Relaxed structures: amorphous SiO2/HfO2 with an oxide layer of 50% Nd and 50% Ra

Each slab has the added oxide between SiO2 below and HfO2 above. Learned potentials melted, quenched and relaxed it. DFT then relaxed only its middle, for up to 12 steps.

A slab (Hf24Nd4O106Ra4Si24), relaxed in r2SCAN:
162
Lattice="10.5 0 0 0 10.5 0 0 0 30" pbc="T T F"
O 6.974 1.133 5.335
O 4.211 0.313 5.516
O 9.504 0.503 5.526
O 8.792 3.213 5.525
O 1.548 0.157 5.56
Si 8.408 1.641 5.924
O 10.424 8.464 6.053
Si 5.689 0.572 6.186
Si 2.854 0.858 6.232
O 9.564 5.928 6.174
Si 0.152 10.073 6.219
O 3.076 2.492 6.307
Si 8.686 4.574 6.471
O 7.142 5.053 6.452
O 6.045 9.573 6.681
Si 9.586 7.378 6.951
O 8.088 7.968 7.05
O 4.683 4.481 7.069
O 5.433 1.809 7.223
Si 4.251 2.934 7.369
Si 5.97 5.375 7.516
O 8.391 1.663 7.559
O 5.741 6.997 7.595
Si 6.633 8.383 7.593
O 2.651 0.529 7.842
O 0.504 2.255 7.897
O 0.215 10.229 7.855
O 9.149 4.119 7.965
Si 9.465 2.589 8.361
Si 1.196 0.878 8.476
O 10.138 7.206 8.484
O 3.826 2.789 8.908
O 6.43 4.784 8.952
O 6.766 9.087 9.035
O 3.54 5.353 9.634
O 9.197 2.035 9.84
O 1.835 7.38 9.751
O 4.449 7.878 9.88
Si 0.243 7.198 9.986
O 1.146 1.09 10.089
Si 4.004 3.899 10.204
Si 5.999 8.179 10.212
Si 3.24 6.826 10.339
Si 6.734 5.083 10.479
O 6.67 6.733 10.675
O 10.441 5.794 10.79
Si 10.36 1.718 10.927
O 10.152 8.423 10.906
O 5.437 4.279 11.082
O 8.116 4.562 11.082
O 3.152 3.378 11.472
O 5.757 1.339 11.609
O 10.463 3.209 11.565
O 6.138 9.078 11.568
Si 9.65 4.646 11.71
O 9.937 0.47 11.885
O 3.205 6.698 11.906
Si 10.337 9.396 12.225
O 3.776 10.064 12.177
Si 5.341 10.35 12.154
O 1.417 9.204 12.599
Si 3.235 3.403 13.109
Si 5.966 1.869 13.182
O 9.645 5.052 13.239
Ra 5.362 6.643 13.381
Si 2.762 9.645 13.39
O 1.883 2.648 13.539
O 9.512 8.968 13.523
O 4.612 2.616 13.644
O 5.879 0.207 13.689
O 7.337 2.353 13.77
Ra 1.292 6.491 13.751
O 3.365 4.785 13.914
O 3.364 8.434 14.278
O 2.481 0.355 14.408
Nd 8.281 0.224 14.597
O 10.384 1.307 14.693
Si 1.455 1.621 14.758
O 6.644 5.456 15.363
Ra 8.862 3.8 15.618
O 7.62 8.574 15.742
O 1.937 2.302 16.142
Ra 4.292 3.995 16.412
O 8.17 1.129 16.631
Hf 6.902 6.943 16.602
Nd 9.94 8.614 16.733
Nd 3.191 8.735 16.656
O 1.294 9.861 16.662
O 1.393 7.081 16.847
O 4.846 6.817 17.018
O 8.747 6.361 17.151
Nd 1.362 1.134 18.104
O 3.507 10.345 18.414
O 9.82 10.266 18.426
O 9.847 2.519 18.52
Hf 8.257 1.111 18.616
O 3.485 2.501 18.62
O 6.501 2.473 18.648
O 6.653 5.25 18.64
O 6.515 10.382 18.644
O 6.788 7.683 18.734
Hf 1.426 6.624 18.816
O 3.197 7.788 18.82
O 2.945 5.224 18.927
O 10.123 7.77 18.856
Hf 4.961 1.087 19.143
Hf 4.908 6.456 19.106
O -0.001 5.242 19.232
Hf 8.519 6.35 19.203
Hf 9.997 3.554 20.224
Hf 3.258 3.667 20.221
Hf 6.646 3.79 20.201
O 1.393 10.251 20.207
Hf 6.684 9.098 20.256
Hf 3.106 9.184 20.282
Hf 10.11 9.238 20.265
O 8.352 10.252 20.433
O 4.919 4.917 20.454
O 8.364 4.868 20.52
O 1.399 2.817 20.603
O 4.877 10.236 20.64
O 8.309 2.383 20.659
O 1.446 7.662 20.69
O 4.96 7.699 20.696
O 8.397 7.708 20.747
O 4.908 2.417 20.753
O 3.137 3.616 22.379
O 6.649 3.614 22.381
O 10.145 3.616 22.382
O 3.141 8.864 22.374
O 6.649 8.864 22.376
O 10.144 8.865 22.375
O 3.139 1.087 22.573
O 6.645 1.087 22.571
O 10.142 1.088 22.576
O 3.143 6.336 22.574
O 6.641 6.335 22.57
O 10.141 6.335 22.574
Hf 1.391 2.203 22.865
Hf 4.892 2.201 22.858
Hf 8.394 2.205 22.863
Hf 1.391 7.45 22.856
Hf 4.893 7.451 22.859
Hf 8.392 7.452 22.857
Hf 3.14 4.864 23.965
Hf 6.642 4.867 23.965
Hf 10.141 4.865 23.968
Hf 3.141 10.112 23.96
Hf 6.644 10.116 23.961
Hf 10.142 10.112 23.962
O 1.394 3.569 24.341
O 4.889 3.57 24.329
O 8.397 3.57 24.34
O 1.394 8.816 24.331
O 4.893 8.819 24.329
O 8.395 8.819 24.332
O 1.391 0.758 24.391
O 4.893 0.76 24.383
O 8.391 0.762 24.39
O 1.39 6.012 24.388
O 4.893 6.012 24.391
O 8.388 6.013 24.388

A slab (Hf24Nd4O106Ra4Si24), relaxed in r2SCAN:
162
Lattice="10.5 0 0 0 10.5 0 0 0 30" pbc="T T F"
O 3.003 5.303 5.369
O 2.218 7.992 5.402
O 0.328 6.162 5.602
O 0.389 10.054 5.639
O 3.007 0.001 5.932
O 3.948 2.685 5.923
Si 1.937 6.441 5.907
O 8.006 0.011 6.06
O 5.602 4.932 6.149
O 9.13 8.247 6.128
Si 4.059 4.326 6.215
Si 1.809 9.397 6.164
O 8.254 5.712 6.367
Si 9.46 9.825 6.423
Si 9.542 6.713 6.48
Si 3.913 1.186 6.641
O 5.473 0.71 6.797
Si 6.841 5.403 7.146
Si 6.946 0.243 7.303
O 2.064 6.485 7.532
O 3.537 4.511 7.696
O 1.465 8.93 7.727
O 9.767 10.467 7.913
O 6.519 6.773 7.97
O 10.076 6.903 8.007
O 3.166 1.264 8.087
O 7.048 4.171 8.202
O 6.835 9.361 8.173
O 7.665 1.368 8.255
Si 1.074 7.456 8.367
Si 9.141 1.09 8.929
Si 6.793 7.977 9.029
O 10.055 2.446 9.165
Si 3.208 4.452 9.239
O 1.59 4.282 9.272
O 8.307 7.959 9.502
Si 3.157 1.635 9.673
Si 7.502 4.573 9.822
O 3.902 3.095 9.881
O 3.743 5.8 9.931
O 0.729 7.193 9.92
Si 0.706 3.161 10.039
O 8.859 5.547 10.006
Si 9.526 7.059 10.078
O 5.632 7.832 10.141
O 1.697 1.925 10.31
O 9.134 0.231 10.386
O 6.242 5.352 10.462
O 3.623 0.401 10.585
Si 5.044 6.398 10.715
O 7.731 3.304 10.8
O 1.068 9.856 10.878
O 0.22 3.904 11.359
O 9.631 8.049 11.448
Si 10.034 9.737 11.369
O 3.159 8.569 11.595
Si 2.551 10.074 11.591
O 4.62 6.537 12.249
Si 7.626 3.184 12.469
O 6.529 2.146 12.929
Si 3.812 7.83 12.908
O 2.418 0.288 12.995
Si 10.476 3.731 12.954
O 9.857 9.932 12.956
O 9.133 2.773 13.052
O 7.453 4.725 13.061
O 9.989 5.24 13.495
Ra 3.823 2.544 13.562
O 1.209 3.17 13.733
Nd 0.281 7.657 13.702
O 4.846 8.777 13.666
Ra 7.125 10.03 13.695
O 2.566 7.364 13.841
Si 8.436 5.469 14.133
O 8.421 7.075 14.335
Ra 0.416 0.911 15.007
O 8.307 4.835 15.61
O 5.544 6.196 15.741
O 0.371 8.553 15.739
O 2.961 1.319 15.85
O 8.195 1.089 16.019
Ra 3.855 8.525 16.107
O 4.12 3.941 16.294
O 6.628 9.116 16.328
Nd 7.46 6.95 16.718
Si 4.892 5.257 16.869
O 0.954 3.279 17.029
Nd 8.008 3.125 17.132
Hf 2.822 2.671 17.168
Hf 7.448 10.459 17.459
Hf 0.35 8.102 17.656
O 6.218 4.657 17.764
O 4.055 6.224 17.828
O 1.317 6.359 17.795
O 6.395 1.674 18.034
O 9.113 9.377 18
O 9.326 6.713 18.185
O 2.107 9.1 18.23
Hf 0.689 4.572 18.565
O 9.301 1.288 18.828
O 2.72 1.411 18.83
O 9.282 4.057 18.822
O 2.661 4.161 18.957
O 6.401 6.995 18.98
O 6.287 9.987 19.275
Nd 2.793 6.719 19.66
Hf 6.11 4.896 19.827
O 0.242 8.379 19.828
Hf 2.613 10.099 19.866
Hf 6.071 1.522 20.034
Hf 9.469 9.993 19.961
O 4.803 3.209 20.06
O 7.312 3.197 20.148
Hf 9.373 6.831 20.184
O 4.008 8.654 20.232
Hf 9.287 2.61 20.289
O 0.776 3.107 20.269
Hf 6.075 8.296 20.336
Hf 2.831 2.724 20.371
O 0.632 5.79 20.53
O 8.165 8.52 20.557
O 0.842 0.278 20.7
O 4.169 0.78 20.742
O 7.967 0.774 20.814
O 7.787 5.7 20.764
O 4.571 5.798 20.754
O 2.579 7.146 22.342
O 6.082 7.149 22.341
O 9.585 7.146 22.339
O 2.578 1.898 22.358
O 6.075 1.899 22.355
O 9.576 1.9 22.355
O 2.582 4.617 22.541
O 6.08 4.62 22.534
O 9.581 4.619 22.539
O 2.58 9.871 22.546
O 6.079 9.873 22.55
O 9.582 9.873 22.543
Hf 0.83 0.487 22.837
Hf 4.329 0.488 22.842
Hf 7.831 0.488 22.839
Hf 0.832 5.734 22.822
Hf 4.331 5.735 22.82
Hf 7.831 5.737 22.82
Hf 2.581 3.151 23.94
Hf 6.08 3.155 23.935
Hf 9.579 3.152 23.937
Hf 2.58 8.395 23.93
Hf 6.081 8.397 23.931
Hf 9.582 8.396 23.927
O 0.826 1.853 24.312
O 4.332 1.856 24.315
O 7.828 1.858 24.311
O 0.83 7.098 24.298
O 4.334 7.103 24.293
O 7.833 7.104 24.293
O 0.831 4.296 24.355
O 4.332 4.301 24.356
O 7.827 4.302 24.354
O 0.83 9.54 24.359
O 4.327 9.544 24.364
O 7.833 9.544 24.36

A slab (Hf24Nd4O106Ra4Si24), relaxed in r2SCAN:
162
Lattice="10.5 0 0 0 10.5 0 0 0 29" pbc="T T F"
O 5.545 3.432 5.018
O 0.218 3.483 5.013
O 7.656 1.917 5.087
O 2.867 2.865 5.052
O 0.972 0.906 5.15
O 0.403 8.743 5.207
O 8.999 10.304 5.207
O 10.279 6.094 5.324
O 8.203 4.44 5.423
Si 1.363 2.436 5.54
Si 7.058 3.302 5.635
O 2.228 7.192 5.736
Si 0.024 10.211 5.728
Si 9.795 4.607 5.774
Si 4.264 2.882 5.898
Si 0.621 7.326 5.947
O 6.435 10.212 5.948
Si 7.805 0.562 5.952
O 4.045 9.175 6.197
O 4.459 1.349 6.426
Si 3.308 7.849 6.745
Si 5.028 10.358 6.73
O 4.31 6.599 7.035
O 1.403 2.57 7.162
O 6.815 3.069 7.206
O 4.238 3.925 7.155
O 10.083 4.404 7.385
O 0.079 10.281 7.366
O 8.265 0.832 7.497
O 0.199 7.421 7.532
O 2.075 5.135 7.567
Si 3.682 5.298 7.789
Si 1.043 3.939 7.962
O 2.537 8.238 8.134
O 5.268 10.115 8.309
Si 9.358 0.05 8.418
Si 7.022 3.674 8.65
O 6.717 5.255 8.686
Si 0.971 8.171 8.733
O 6.267 7.816 8.833
O 8.091 9.531 8.966
Si 6.499 9.384 9.236
O 8.489 3.511 9.328
O 3.928 5.202 9.443
O 0.148 9.372 9.418
O 5.951 2.736 9.46
O 1.031 3.408 9.463
O 9.449 1.091 9.741
Si 6.79 6.558 9.652
O 1.217 7.271 10.086
O 8.238 6.748 10.346
Si 8.892 2.426 10.443
O 6.041 9.71 10.738
Si 4.576 5.293 10.943
O 5.778 6.338 10.899
Si 1.159 3.058 11.025
Nd 3.485 10.414 11.012
Si 5.995 2.554 11.057
O 7.577 2.415 11.429
Si 0.879 8.113 11.422
O 2.14 1.904 11.49
O 10.103 2.679 11.525
O 5.235 3.916 11.606
O 1.434 4.504 11.638
O 5.167 1.425 11.804
O 9.781 8.341 11.782
O 1.505 9.514 11.832
Si 8.651 7.141 11.853
O 3.612 5.743 12.16
Si 2.086 5.56 12.633
O 1.362 7.024 12.571
Nd 10.004 0.161 12.659
O 9.33 5.973 12.685
O 7.423 7.784 12.72
O 4.202 9.373 12.689
Hf 6.087 9.944 12.995
O 7.915 0.264 13.122
Nd 4.81 2.776 14.04
O 1.708 5.141 14.129
O 5.375 0.687 14.44
Hf 10.447 6.357 14.365
Si 7.439 7.571 14.396
O 6.411 8.768 14.736
O 10.367 0.186 14.907
O 7.001 6.121 14.861
O 8.996 7.898 14.854
O 9.572 4.977 15.326
O 1.071 7.674 15.428
Ra 0.824 2.837 15.705
O 6.212 3.432 15.654
O 3.48 2.95 15.759
Ra 3.854 8.805 15.825
Hf 10.493 9.126 16.149
Ra 7.404 0.715 16.236
Hf 7.746 4.666 16.157
O 8.737 3.032 16.856
Hf 4.594 3.318 17.389
O 1.426 9.573 17.401
O 7.782 5.812 17.748
O 9.336 8.536 17.733
O 5.762 1.892 17.985
O 5.229 5.095 17.993
O 0.603 1.878 18.094
O 10.411 4.961 18.177
O 6.017 9.171 18.179
Hf 9.518 6.67 18.613
O 3.103 2.981 18.682
Hf 9.595 3.108 18.729
O 3.183 8.07 18.806
O 8.341 1.227 19.092
Hf 1.52 9.16 19.392
Ra 2.673 5.508 19.499
Hf 6.616 5.512 19.549
O 7.911 3.84 19.615
Hf 4.706 9.055 19.596
O 3.052 0.027 19.684
Hf 1.798 1.803 19.679
Nd 7.992 9.431 19.723
Hf 6.665 2.115 19.759
O 8.147 7.006 19.939
O 0.473 7.436 19.909
O 0.397 0.151 20.19
O 0.517 3.379 20.23
O 5.422 7.194 20.215
O 5.88 0.207 20.285
O 5.517 3.795 20.257
O 1.682 1.965 21.857
O 6.931 1.964 21.855
O 1.684 5.466 21.858
O 6.934 5.466 21.857
O 1.683 8.965 21.856
O 6.933 8.964 21.857
O 4.404 1.963 22.051
O 9.655 1.962 22.05
O 4.404 5.461 22.052
O 9.655 5.462 22.052
O 4.405 8.96 22.052
O 9.655 8.962 22.052
Hf 0.268 0.212 22.339
Hf 5.518 0.212 22.339
Hf 0.27 3.711 22.34
Hf 5.518 3.711 22.34
Hf 0.269 7.213 22.34
Hf 5.52 7.212 22.341
Hf 2.933 1.961 23.44
Hf 8.182 1.96 23.44
Hf 2.933 5.46 23.442
Hf 8.183 5.46 23.442
Hf 2.933 8.959 23.442
Hf 8.183 8.96 23.44
O 1.637 0.214 23.813
O 6.886 0.216 23.813
O 1.637 3.714 23.814
O 6.887 3.714 23.812
O 1.636 7.216 23.816
O 6.886 7.215 23.816
O 4.078 0.21 23.862
O 9.328 0.21 23.863
O 4.079 3.71 23.866
O 9.329 3.71 23.864
O 4.078 7.208 23.865
O 9.328 7.21 23.864

A slab (Hf24Nd4O106Ra4Si24), relaxed in r2SCAN:
162
Lattice="10.5 0 0 0 10.5 0 0 0 30" pbc="T T F"
O 1.528 5.65 5.381
O 10.086 7.745 5.48
O 4.692 8.739 5.522
O 2.846 0.21 5.63
O 2.357 2.89 5.582
O 7.409 8.107 5.569
O 0.362 1.265 5.656
O 3.949 4.829 6.006
O 2.122 8.178 6.001
O 8.904 10.155 6.05
Si 1.901 1.433 6.144
Si 2.369 4.428 6.136
Si 0.961 7.053 6.062
Si 8.849 8.543 6.202
Si 3.306 9.261 6.228
O 8.444 2.309 6.282
O 6.804 4.389 6.295
Si 5.981 8.136 6.332
Si 9.491 1.085 6.502
Si 5.364 5.053 6.776
O 5.612 6.641 6.815
Si 8.04 3.655 7.105
O 9.398 4.539 7.357
O 1.598 4.3 7.591
O 0.579 6.617 7.58
O 6.166 9.104 7.64
O 1.927 1.31 7.777
O 8.875 8.168 7.776
O 3.611 9.394 7.828
O 9.86 1.13 8.089
Si 0.256 5.11 8.095
O 5.057 4.369 8.207
O 7.438 3.297 8.582
Si 4.966 9.235 8.719
Si 0.757 1.27 8.894
Si 6.111 3.852 9.341
Si 8.932 8.074 9.377
O 4.847 7.872 9.622
O 0.179 5.162 9.691
O 8.252 6.675 9.771
O 10.487 8.124 9.849
O 5.073 10.443 9.769
O 1 0.065 9.936
O 0.728 2.563 9.854
O 5.404 2.683 10.196
O 8.134 9.213 10.213
O 6.457 5.006 10.396
O 2.492 7.761 10.756
Si 4.086 7.699 11.044
O 2.966 3.141 11.06
Si 7.581 5.944 11.075
Si 0.942 7.92 11.13
Si 1.431 2.785 11.304
Si 10.364 5.167 11.269
Si 5.205 10.446 11.387
Si 0.464 0.171 11.472
Si 4.452 2.704 11.495
O 9.397 0.527 11.567
O 8.813 4.972 11.633
Si 8.15 9.954 11.67
O 6.728 0.23 11.786
O 4.413 6.337 11.792
O 0.324 6.616 11.893
O 4.364 1.169 12.039
O 0.644 3.979 12.015
O 4.597 9.012 11.956
O 0.826 9.227 12.114
O 1.275 1.401 12.181
O 7.192 6.846 12.302
O 4.984 3.75 12.607
Si 4.356 5.244 13.023
O 8.339 9.172 13.035
O 2.822 5.042 13.393
Nd 8.966 6.929 14.002
O 5.281 5.727 14.22
Nd 5.578 8.057 14.608
O 0.491 6.119 14.795
O 10.274 8.781 14.996
Ra 2.05 0.208 15.121
Hf 2.066 4.865 15.234
Nd 8.399 10.296 15.183
O 7.973 2.293 15.251
O 3.546 8.435 15.419
Nd 6.235 3.856 15.501
O 5.988 10.324 15.458
O 0.87 3.364 15.58
O 7.893 5.4 15.648
O 7.697 8.1 15.56
O 3.727 3.849 15.93
O 10.148 0.833 16.294
Hf 9.635 2.703 16.294
Hf 0.613 7.561 16.297
O 2.229 6.234 16.746
O 5.528 7.184 16.835
O 3.553 1.139 17.012
Hf 5.438 0.441 17.211
Hf 7.595 6.739 17.174
O 5.767 2.481 17.333
Hf 3.584 7.726 17.297
O 1.738 8.858 17.326
O 9.664 6.891 17.367
Hf 3.791 3.031 17.805
O 9.508 2.961 18.177
O 7.161 0.067 18.314
O 4.482 9.422 18.3
O 3.987 4.977 18.473
O 7.178 5.271 18.476
Ra 0.451 0.292 18.956
O 2.11 2.571 19.034
O 7.877 7.756 19.118
Ra 0.413 5.055 19.199
O 3.007 7.491 19.472
O 4.618 2.398 19.728
Ra 7.362 2.668 19.88
Hf 7.32 9.477 19.948
Hf 4.008 5.853 20.19
Hf 4.02 9.119 20.218
Hf 7.265 6.171 20.268
O 5.498 7.554 20.359
O 2.578 0.05 20.668
O 8.939 10.2 20.688
Hf 3.075 2.35 20.751
O 2.517 4.572 20.826
O 5.721 4.928 20.823
O 8.864 5.084 20.775
O 5.634 10.23 20.797
O 0.404 1.147 22.43
O 3.905 1.145 22.431
O 7.407 1.148 22.431
O 0.407 6.395 22.429
O 3.906 6.395 22.426
O 7.405 6.397 22.429
O 0.41 3.869 22.625
O 3.908 3.869 22.626
O 7.408 3.87 22.624
O 0.412 9.12 22.627
O 3.908 9.119 22.627
O 7.408 9.121 22.625
Hf 2.159 4.984 22.913
Hf 5.658 4.984 22.912
Hf 9.159 4.984 22.911
Hf 2.161 10.234 22.916
Hf 5.658 10.234 22.916
Hf 9.16 10.234 22.914
Hf 0.408 2.397 24.014
Hf 3.908 2.398 24.016
Hf 7.409 2.398 24.014
Hf 0.409 7.647 24.013
Hf 3.908 7.646 24.013
Hf 7.407 7.648 24.013
O 2.156 1.106 24.386
O 5.658 1.105 24.386
O 9.159 1.102 24.386
O 2.159 3.547 24.443
O 5.659 3.546 24.44
O 9.158 3.543 24.437
O 2.16 6.355 24.383
O 5.656 6.354 24.383
O 9.157 6.352 24.384
O 2.159 8.796 24.445
O 5.658 8.795 24.441
O 9.159 8.792 24.437

A slab (Hf24Nd4O106Ra4Si24), relaxed in r2SCAN:
162
Lattice="10.5 0 0 0 10.5 0 0 0 30" pbc="T T F"
O 2.196 9.582 5.317
O 3.457 1.497 5.457
O 4.907 9.695 5.476
O 2.229 6.995 5.602
O 3.56 4.339 5.7
O 10.252 8.343 5.833
Si 3.481 10.419 5.888
Si 1.383 8.343 6.036
O 7.583 8.795 6.087
Si 3.714 2.834 6.386
Si 2.72 5.62 6.366
O 10.402 2.577 6.597
Si 6.082 9.27 6.552
O 9.355 0.16 6.673
O 1.267 4.969 6.687
Si 9.071 9.065 6.744
O 5.261 2.635 6.907
O 6.335 0.138 7.368
Si 0.986 3.529 7.361
O 5.471 8.047 7.416
Si 9.438 1.567 7.453
O 2.467 2.821 7.483
O 3.37 10.364 7.528
O 7.912 2.169 7.606
O 3.667 6.087 7.613
O 1.453 8.596 7.642
Si 6.341 1.71 7.723
O 9.073 8.654 8.332
Si 4.519 7.212 8.425
Si 2.511 9.425 8.546
O 0.241 3.894 8.734
O 10.253 1.353 8.847
O 9.43 6.233 9.073
O 3.45 8.221 9.136
O 5.929 1.94 9.271
Si 8.971 7.683 9.613
Si 0.042 5.195 9.704
O 5.28 6.502 9.653
O 1.649 10.033 9.721
O 1.404 5.991 9.91
Si 0.731 0.852 10.053
O 7.48 7.772 10.229
O 1.888 1.821 10.629
O 9.994 8.295 10.741
Si 5.876 1.967 10.886
Si 6.077 7.264 10.888
O 9.803 4.621 11.049
O 5.064 8.544 11.158
O 10.274 0.378 11.281
Nd 2.225 7.474 11.334
O 6.12 0.438 11.399
O 4.368 2.443 11.378
O 6.97 2.856 11.637
Si 3.041 1.582 11.802
O 3.597 0.031 11.96
Si 10.121 9.334 12.028
Si 5.125 9.867 12.127
O 6.248 6.494 12.25
Nd 8.841 1.971 12.629
Si 9.928 5.205 12.599
O 1.075 5.519 12.582
O 1.02 8.893 12.678
O 9.132 6.524 12.993
O 8.884 9.629 12.976
O 2.319 2.059 13.142
O 3.008 6.94 13.422
O 9.548 3.934 13.519
O 5.644 9.468 13.568
Ra 5.763 4.322 13.754
Si 2.055 5.695 13.89
O 3.016 4.402 14.045
Nd 7.502 7.875 13.959
Si 2.72 2.832 14.569
O 8.232 1.573 14.661
O 4.165 2.316 15.03
O 1.126 6.147 15.099
Nd 1.816 8.421 15.08
O 0.491 10.11 15.438
O 6.782 6.058 15.509
O 1.496 2.854 15.568
Hf 9.184 0.184 15.748
O 7.857 9.27 15.741
Ra 5.716 0.421 16.056
O 3.705 9.284 16.199
Ra 9.964 4.454 16.368
Si 6.875 6.515 17.054
O 2.53 7.257 17.157
O 5.436 7.504 17.235
O 8.453 6.901 17.27
Si 3.885 8.13 17.291
O 9.367 1.173 17.417
Ra 1.987 1.601 17.899
O 6.596 5.634 18.41
O 4.217 0.437 18.771
O 0.266 5.861 18.813
O 10.412 3.129 18.904
O 3.806 8.432 18.922
O 7.081 0.544 18.997
O 3.985 3.134 19.009
O 7.16 3.075 19.019
O 0.259 8.444 18.978
Hf 8.797 1.862 19.214
O 3.705 5.92 19.176
Hf 9.12 7.189 19.198
O 7.215 8.152 19.248
Hf 1.924 6.973 19.28
Hf 5.471 1.814 19.523
Hf 5.415 6.993 19.52
O 1.915 0.26 20.302
O 9.182 0.311 20.431
O 8.821 5.596 20.409
Hf 0.23 4.337 20.486
Hf 3.614 4.353 20.545
Hf 7.228 9.689 20.54
Hf 3.739 9.855 20.493
Hf 7.196 4.411 20.576
Hf 0.333 9.632 20.628
O 1.855 5.589 20.74
O 5.584 5.6 20.887
O 5.46 0.406 20.999
O 1.925 3.148 21.005
O 8.907 3.076 21.029
O 2.035 8.272 20.955
O 9.028 8.333 21.006
O 5.397 8.397 21.007
O 5.482 3.099 21.098
O 0.218 4.245 22.685
O 3.717 4.244 22.686
O 7.219 4.246 22.685
O 0.218 9.493 22.667
O 3.714 9.492 22.667
O 7.216 9.493 22.669
O 0.219 1.722 22.876
O 3.722 1.719 22.875
O 7.221 1.722 22.877
O 0.218 6.967 22.868
O 3.719 6.967 22.87
O 7.219 6.967 22.869
Hf 1.971 2.836 23.171
Hf 5.47 2.836 23.172
Hf 8.97 2.837 23.171
Hf 1.969 8.084 23.152
Hf 5.469 8.084 23.151
Hf 8.969 8.083 23.152
Hf 0.22 0.247 24.255
Hf 3.72 0.245 24.255
Hf 7.221 0.247 24.256
Hf 0.218 5.503 24.265
Hf 3.718 5.504 24.265
Hf 7.218 5.504 24.266
O 1.967 4.212 24.64
O 5.469 4.212 24.64
O 8.967 4.212 24.641
O 1.97 9.459 24.62
O 5.467 9.458 24.618
O 8.972 9.456 24.619
O 1.97 1.397 24.691
O 5.472 1.396 24.694
O 8.97 1.396 24.693
O 1.968 6.653 24.685
O 5.468 6.654 24.687
O 8.968 6.653 24.687

A slab (Hf24Nd4O106Ra4Si24), relaxed in r2SCAN:
162
Lattice="10.5 0 0 0 10.5 0 0 0 30" pbc="T T F"
O 2.8 1.732 5.284
O 3.78 4.45 5.377
O 2.109 9.531 5.516
O 5.702 6.305 5.632
O 2.849 6.98 5.709
Si 4.111 5.93 6.027
Si 3.501 2.99 6.066
O 8.087 7.658 6.102
Si 2.239 0.499 6.214
O 0.204 7.961 6.414
Si 1.842 8.138 6.358
O 8.111 5.045 6.505
Si 7.133 6.383 6.504
O 0.777 1.049 6.641
O 4.866 2.257 6.556
O 9.102 10.183 6.619
O 8.94 2.442 6.929
Si 9.228 8.556 6.872
Si 9.775 1.052 7.228
O 2.535 3.349 7.331
O 3.264 0.193 7.496
Si 8.142 3.76 7.53
O 4.159 5.885 7.651
O 6.579 3.515 7.808
O 2.259 8.384 7.927
Si 5.511 2.351 8.03
O 6.653 6.576 8.046
O 4.837 8.443 8.06
Si 3.508 9.333 8.39
Si 5.133 6.892 8.495
O 8.918 8.432 8.462
O 6.283 1.079 8.676
O 9.939 0.973 8.848
Si 2.794 3.078 8.9
O 8.663 4.085 9.041
O 4.367 2.756 9.099
O 1.854 1.907 9.422
O 2.635 4.472 9.824
O 4.462 6.523 9.978
Si 8.605 8.604 9.967
O 3.515 9.508 10.005
O 7.774 9.966 9.957
Si 0.401 1.545 10.066
Si 6.789 0.689 10.207
O 10.153 5.669 10.21
Si 9.338 4.29 10.445
Si 3.054 5.863 10.601
O 1.808 6.941 10.62
O 7.597 7.543 10.648
O 10.101 8.403 10.627
O 10.402 3.022 10.655
O 5.388 0.466 10.944
Si 0.228 6.896 11.051
O 0.514 0.577 11.301
Si 4.43 9.749 11.345
O 7.619 1.402 11.46
O 8.48 4.251 11.763
O 5.423 8.522 11.811
Si 6.947 8.009 12.075
O 3.241 5.619 12.219
O 10.294 6.915 12.595
O 7.918 9.312 12.578
O 3.561 10.217 12.6
Si 7.779 0.489 12.879
Nd 0.197 9.418 12.854
O 7.169 6.844 13.119
Nd 9.929 3.062 13.184
O 9.274 0.823 13.447
O 2.809 8.009 13.48
Ra 6.028 4.195 13.563
Si 3.099 6.408 13.711
O 6.613 0.684 13.908
Si 3.192 9.527 14.06
O 8.74 4.55 14.405
O 1.75 10.222 14.393
O 1.701 5.985 14.524
Hf 8.781 6.581 14.453
O 4.304 5.915 14.578
O 10.43 8.029 14.911
O 4.259 9.551 15.224
O 0.275 2.823 15.31
Si 0.813 6.864 15.629
O 5.023 3.324 15.74
O 7.624 7.397 15.727
Nd 6.575 9.576 15.655
O 10.118 5.831 16.036
Nd 0.318 0.556 16.11
O 8.674 10.327 16.226
Ra 2.774 4.084 16.478
Hf 9.566 3.859 16.63
O 7.661 3.969 16.719
O 1.636 7.166 16.969
O 6.391 0.989 17.106
Hf 5.994 2.918 17.34
O 9.597 2.047 17.642
O 1.746 1.237 17.708
Hf 8.225 0.423 18.102
O 4.203 2.99 18.395
O 0.02 4.707 18.406
O 7.175 9.21 18.443
Ra 7.537 6.429 18.518
Ra 3.895 0.112 18.662
O 10.107 10.168 18.701
Hf 1.234 6.487 18.875
O 6.67 3.931 19.049
O 3.196 5.76 19.017
Hf 0.609 1.461 19.351
O 10.004 7.336 19.47
O 7.101 1.095 19.705
O 2.026 8.057 19.912
O 5.326 7.957 19.982
O 1.749 2.948 20.081
O 9.476 2.397 20.23
Hf 3.687 3.77 20.229
Hf 10.461 9.052 20.392
Hf 6.667 9.546 20.425
Hf 10.318 4.178 20.466
Hf 7.059 2.928 20.614
Hf 3.735 7.048 20.575
O 1.298 0.107 20.713
O 5.121 2.651 20.89
O 8.542 4.917 20.897
O 1.438 5.452 20.864
O 8.654 9.841 20.926
O 4.808 5.375 20.962
O 5.07 10.429 20.984
O 3.341 3.861 22.541
O 6.841 3.86 22.543
O 10.341 3.862 22.545
O 3.341 9.11 22.542
O 6.84 9.11 22.543
O 10.34 9.112 22.541
O 3.341 1.137 22.738
O 6.842 1.138 22.739
O 10.341 1.138 22.739
O 3.341 6.388 22.739
O 6.842 6.387 22.739
O 10.342 6.389 22.735
Hf 1.59 0.025 23.024
Hf 5.091 0.025 23.026
Hf 8.59 0.026 23.026
Hf 1.59 5.276 23.027
Hf 5.091 5.275 23.027
Hf 8.592 5.275 23.026
Hf 3.341 2.611 24.125
Hf 6.841 2.612 24.127
Hf 10.341 2.611 24.127
Hf 3.342 7.861 24.126
Hf 6.843 7.86 24.126
Hf 10.342 7.86 24.125
O 1.59 1.464 24.549
O 1.594 3.905 24.499
O 5.087 3.906 24.5
O 8.588 3.907 24.501
O 1.589 9.156 24.497
O 5.091 9.155 24.5
O 8.59 9.155 24.499
O 5.091 1.465 24.551
O 8.592 1.466 24.552
O 1.59 6.715 24.551
O 5.092 6.715 24.551
O 8.594 6.714 24.552
